Relaxed structures from a DFT study of interstitial F in amorphous In-Ga-Zn oxide (In:Ga:Zn = 2:1:3)

They can include metastable forms and reference structures, such as a clean host or a free molecule. Learned potentials proposed many of the starting structures, and made any amorphous part.

A periodic cell (FGa12In24O90Zn36, charge -1), relaxed in r2SCAN:
163
Lattice="12.7144 0 0 0 12.7144 0 0 0 12.7144" pbc="T T T"
O 9.569 3.456 0.042
O 1.729 3.253 0.129
Zn 10.146 11.025 0.138
O 12.127 11.235 0.344
O 9.09 0.025 0.614
Zn 7.749 9.213 0.589
Zn 12.584 9.275 0.646
O 11.812 1.515 0.682
Zn 5.265 11.176 0.886
O 5.78 0.28 1.05
Zn 9.866 1.841 0.999
O 1.755 9.271 1.012
In 3.436 4.205 1.095
Zn 10.068 7.465 1.133
O 2.273 5.985 1.156
Zn 4.604 7.439 1.153
O 1.863 0.511 1.282
O 9.644 9.448 1.307
Ga 0.082 12.711 1.255
Zn 0.198 2.995 1.373
O 11.732 4.595 1.444
O 6.532 7.858 1.389
In 7.096 5.837 1.498
Ga 0.397 5.992 1.544
O 12.019 7.59 1.576
O 7.093 10.647 1.736
O 5.026 5.521 1.839
In 7.526 0.009 2.168
O 9.009 6.066 2.176
O 4.263 10.472 2.454
Zn 2.445 1.46 2.935
O 9.7 2.353 2.905
In 2.52 9.293 2.91
O 6.887 1.857 2.99
O 3.582 3.317 2.969
O 12.188 12.5 2.98
O 0.949 2.75 3.131
In 10.382 4.481 3.071
O 4.311 7.914 3.104
In 6.062 9.26 3.1
O 0.534 5.675 3.424
In 9.23 10.123 3.407
Zn 10.603 0.758 3.55
Ga 4.835 6.18 3.61
Zn 11.954 7.902 3.597
O 9.033 12.214 3.592
O 7.924 8.575 3.739
Zn 5.123 2.309 3.843
O 3.889 0.86 4.013
In 2.099 4.468 3.974
O 1.061 8.37 3.996
Ga 7.998 2.688 4.147
O 6.532 5.985 4.213
O 10.705 6.41 4.21
O 2.12 10.895 4.319
In 4.129 11.603 4.345
O 8.689 4.408 4.439
In 8.555 6.703 4.4
O 10.861 9.315 4.426
O 6.163 10.933 4.4
Zn 12.702 2.503 4.809
O 3.645 5.598 4.829
In 0.347 11.957 4.786
O 11.259 3.68 4.919
O 6.2 3.038 5.336
O 11.166 0.323 5.444
O 1.182 1.113 5.365
In 12.159 5.6 5.531
O 8.636 1.875 5.705
O 1.105 4.223 5.844
O 8.676 10.51 5.778
In 1.391 8.972 5.942
Zn 6.414 4.903 5.982
In 9.096 12.541 5.97
Ga 6.781 10.725 6.128
Zn 3.921 6.879 6.27
O 3.405 8.699 6.303
O 0.052 10.6 6.305
In 9.596 3.776 6.383
O 8.793 7.439 6.389
In 10.085 9.059 6.364
O 4.378 11.26 6.398
O 0.19 7.263 6.515
Zn 6.65 1.755 6.736
O 6.141 9.192 6.913
O 7.083 12.432 6.875
Ga 1.829 1.578 6.995
O 5.593 6.312 7.141
Zn 11.505 1.02 7.2
O 7.929 4.7 7.232
O 3.042 2.92 7.34
O 11.039 5.07 7.343
Ga 2.066 4.445 7.402
Ga 4.46 9.585 7.606
O 2.819 6.079 7.75
Ga 4.07 12.407 7.765
In 7.247 7.629 7.853
O 2.305 0.09 7.98
O 0.281 1.86 8.037
O 10.437 2.6 7.966
O 9.925 12.672 7.98
O 5.103 1.168 8.129
Ga 12.588 10.361 8.109
O 1.211 9.113 8.243
O 10.898 9.577 8.203
In 0.721 6.929 8.501
O 7.621 1.962 8.606
F 7.987 9.717 8.623
Zn 11.943 3.636 8.663
Zn 10.017 5.872 8.728
O 0.866 4.726 8.818
Zn 6.653 0.128 8.865
Ga 9.34 1.51 8.92
Zn 7.283 3.945 8.874
O 4.628 11.066 8.902
Zn 4.07 2.573 9.079
In 4.484 6.128 9.09
O 4.199 8.429 9.145
O 8.954 7.391 9.237
O 5.384 4.059 9.409
O 12.429 11.662 9.368
Zn 1.11 0.68 9.455
O 11.612 6.885 9.615
Zn 10.455 11.744 9.62
O 6.277 6.974 9.777
Zn 2.462 9.084 9.756
O 8.73 4.693 10.088
In 10.441 8.65 10.088
O 2.413 2.362 10.15
O 1.696 7.376 10.363
Zn 7.76 10.292 10.465
O 7.202 12.073 10.462
O 10.027 0.917 10.551
O 12.004 3.451 10.727
Zn 4.152 11.497 10.693
In 1.417 4.134 10.843
O 3.411 5.17 10.903
Zn 5.424 8.531 10.908
O 9.733 10.521 10.933
O 2.275 10.603 10.94
In 7.986 6.595 10.968
Zn 0.388 11.09 11.216
O 0.635 0.487 11.309
Zn 5.214 4.352 11.346
Zn 12.672 7.342 11.272
O 4.206 0.544 11.423
Zn 11.703 1.619 11.384
O 12.113 9.148 11.409
O 7.42 8.697 11.494
Zn 8.314 0.45 11.572
Zn 8.053 3.623 11.639
O 7.116 1.98 11.667
Zn 2.552 6.601 11.954
O 4.91 10.262 11.978
In 2.422 1.36 12.096
In 10.95 4.826 12.055
O 9.872 6.699 12.052
O 6.854 5.193 12.223
O 0.237 5.691 12.164
O 4.021 7.817 12.156
Ga 5.542 1.419 12.378
Zn 3.09 9.606 12.451
O 4.619 3.011 12.623

A periodic cell (FGa12In24O90Zn36, charge -1), relaxed in HSE06:
163
Lattice="12.7144 0 0 0 12.7144 0 0 0 12.7144" pbc="T T T"
O 9.597 3.419 0.005
O 1.744 3.251 0.117
Zn 10.152 11.013 0.127
O 12.132 11.237 0.348
O 9.091 0.027 0.598
Zn 7.739 9.215 0.586
O 11.827 1.513 0.68
Zn 12.592 9.271 0.651
Zn 5.267 11.191 0.888
O 5.814 0.288 1.025
Zn 9.885 1.834 1.014
O 1.755 9.267 1.042
In 3.442 4.202 1.101
Zn 10.073 7.454 1.133
O 2.271 5.958 1.164
Zn 4.597 7.438 1.173
O 1.854 0.527 1.269
O 9.635 9.443 1.304
Ga 0.082 12.709 1.263
Zn 0.213 2.995 1.369
O 6.527 7.862 1.387
O 11.73 4.588 1.473
In 7.098 5.858 1.477
Ga 0.393 5.993 1.556
O 12.016 7.589 1.594
O 7.089 10.651 1.735
O 5.044 5.527 1.849
In 7.542 0.004 2.148
O 8.993 6.054 2.188
O 4.27 10.467 2.448
Zn 2.459 1.474 2.92
O 9.721 2.345 2.912
In 2.521 9.321 2.927
O 6.913 1.837 2.991
O 3.593 3.349 2.976
O 12.204 12.508 2.989
O 0.982 2.781 3.123
In 10.381 4.48 3.09
O 4.321 7.926 3.117
In 6.063 9.267 3.091
O 0.545 5.699 3.434
In 9.221 10.11 3.398
Zn 10.595 0.727 3.572
Ga 4.853 6.194 3.613
Zn 11.953 7.907 3.619
O 9.031 12.186 3.567
O 7.92 8.57 3.723
Zn 5.141 2.314 3.83
O 3.907 0.867 3.982
In 2.113 4.503 3.969
O 1.052 8.428 4.018
Ga 8.017 2.671 4.144
O 6.537 5.997 4.24
O 10.7 6.399 4.227
O 2.146 10.955 4.261
In 4.142 11.621 4.329
O 8.694 4.393 4.438
In 8.551 6.703 4.392
O 6.147 10.915 4.395
O 10.818 9.299 4.452
Zn 0.026 2.54 4.791
O 3.648 5.629 4.82
In 0.371 11.957 4.781
O 11.265 3.681 4.923
O 6.213 3.028 5.331
O 1.166 1.116 5.367
O 11.154 0.268 5.452
In 12.152 5.586 5.541
O 8.659 1.859 5.693
O 1.117 4.226 5.83
O 8.623 10.525 5.773
Zn 6.432 4.902 5.977
In 1.389 8.925 5.975
In 9.086 12.527 5.981
Ga 6.716 10.752 6.137
Zn 3.927 6.88 6.289
O 3.398 8.707 6.338
O 0.145 10.61 6.303
In 9.599 3.769 6.377
O 8.747 7.438 6.383
In 9.99 9.073 6.364
O 4.436 11.282 6.383
O 0.263 7.192 6.524
Zn 6.658 1.749 6.725
O 7.081 12.449 6.875
Ga 1.822 1.584 6.988
O 6.138 9.216 6.97
Zn 11.496 1.017 7.181
O 7.938 4.678 7.22
O 5.603 6.314 7.154
O 3.028 2.922 7.336
O 11.027 5.066 7.342
Ga 2.066 4.452 7.394
Ga 4.45 9.571 7.643
O 2.84 6.061 7.766
Ga 4.067 12.402 7.755
In 7.232 7.629 7.861
O 2.31 0.099 7.956
O 0.274 1.853 8.025
O 10.441 2.599 7.953
O 9.915 12.677 7.978
O 5.093 1.156 8.142
O 10.908 9.558 8.145
Ga 12.587 10.353 8.085
O 1.181 9.082 8.259
In 0.715 6.91 8.521
O 7.629 1.971 8.594
F 8.044 9.727 8.604
Zn 11.95 3.628 8.661
Zn 9.999 5.862 8.736
O 0.873 4.721 8.816
Zn 6.661 0.167 8.874
Ga 9.344 1.518 8.906
Zn 7.278 3.953 8.869
O 4.538 11.048 8.903
Zn 4.064 2.578 9.065
In 4.496 6.123 9.092
O 8.954 7.405 9.239
O 4.189 8.408 9.17
Zn 1.111 0.676 9.434
O 5.377 4.067 9.409
O 12.423 11.635 9.356
O 11.598 6.894 9.602
Zn 10.462 11.774 9.626
O 6.283 6.97 9.778
Zn 2.441 9.06 9.766
In 10.455 8.673 10.034
O 8.711 4.705 10.076
O 2.409 2.363 10.15
O 1.664 7.359 10.38
Zn 7.781 10.292 10.444
O 7.212 12.072 10.448
O 10.024 0.929 10.536
O 12.017 3.466 10.731
Zn 4.119 11.495 10.709
In 1.426 4.128 10.839
O 3.406 5.17 10.902
Zn 5.413 8.524 10.932
O 9.748 10.516 10.912
In 7.996 6.604 10.96
O 2.256 10.579 10.955
Zn 0.377 11.084 11.212
O 0.627 0.487 11.283
Zn 5.218 4.361 11.345
Zn 12.633 7.322 11.271
Zn 11.7 1.633 11.384
O 12.081 9.131 11.423
O 4.184 0.547 11.451
O 7.413 8.704 11.486
Zn 8.301 0.47 11.565
O 7.095 1.997 11.638
Zn 8.062 3.634 11.647
Zn 2.551 6.593 11.959
O 4.891 10.268 11.988
In 2.395 1.357 12.084
In 10.963 4.811 12.086
O 9.856 6.645 12.077
O 6.87 5.208 12.221
O 0.226 5.687 12.19
O 4.007 7.817 12.179
Ga 5.533 1.435 12.374
Zn 3.079 9.604 12.468
O 4.643 3.036 12.641
